Relaxed structures: Fddd Ag2SO4(011) on Pm-3m BaSnO3(110)

1 cell of Ag2SO4(011) on 2 of BaSnO3(110), with [100] along [1-10]; the film is strained by +1.8% and +1.0% in the plane and −2.5% along its normal. The learned potential PET-MAD placed the film on the substrate, for up to three pairs of terminations. DFT then relaxed up to 6 Å on each side of the interface, with the rest of the substrate held and the rest of the film rigid, and the same atoms of each slab alone.

The strained slab of Fddd Ag2SO4(011) alone (20 Ag, 40 O and 10 S atoms), relaxed in r2SCAN+rVV10:
70
Lattice="0 5.8312 0 -8.2465 0 0 0 0 32" pbc="T T F"
O -2.404 1.157 7.094
O -6.553 1.305 7.081
Ag -7.388 3.278 7.482
Ag -3.242 5.008 7.469
O -3.777 2.934 8.041
O -7.921 5.36 8.038
S -6.708 0.389 8.222
S -2.584 2.053 8.248
O -5.515 5.342 8.343
O -1.381 2.911 8.424
O -6.854 1.163 9.499
O -2.783 1.258 9.502
Ag -5.461 3.235 9.692
Ag -1.351 5.051 9.695
Ag -4.633 0.386 10.694
Ag -0.478 1.963 10.697
O -7.372 3.988 10.932
O -3.25 4.227 10.934
O -4.56 2.504 12.009
O -0.487 5.661 12.018
S -3.361 3.37 12.147
S -7.505 4.832 12.152
O -2.135 2.539 12.282
O -6.306 5.697 12.29
O -7.607 3.973 13.359
O -3.498 4.217 13.359
Ag -2.223 0.452 13.527
Ag -6.335 1.941 13.516
Ag -1.285 3.343 14.639
Ag -5.402 4.839 14.628
O -4.126 1.07 14.796
O -0.017 1.313 14.796
O -5.491 2.745 15.873
O -1.317 5.42 15.864
S -0.119 0.454 16.003
S -4.263 1.916 16.008
O -3.064 2.782 16.145
O -7.139 5.455 16.137
O -4.365 1.058 17.214
O -0.256 1.301 17.214
Ag -7.227 3.368 17.382
Ag -3.093 4.856 17.371
Ag -6.289 0.428 18.494
Ag -2.16 1.923 18.483
O -0.884 3.985 18.651
O -5.022 4.229 18.651
O -6.322 2.504 19.719
O -2.249 5.661 19.728
S -5.124 3.37 19.858
S -1.021 4.832 19.863
O -3.897 2.539 19.992
O -8.068 5.697 20
O -1.131 3.974 21.073
O -5.256 4.216 21.073
Ag -3.904 0.402 21.327
Ag -8.021 1.983 21.316
Ag -3.033 3.156 22.326
Ag -7.163 5.024 22.318
O -1.633 1.094 22.52
O -5.767 1.246 22.512
O -7.113 2.894 23.665
O -2.991 5.282 23.669
S -1.8 0.331 23.798
S -5.926 2.008 23.794
O -4.718 2.867 24.003
O -0.593 5.3 24.002
Ag -1.142 3.229 24.545
Ag -5.266 4.94 24.541
O -6.099 1.077 24.92
O -1.973 1.258 24.929
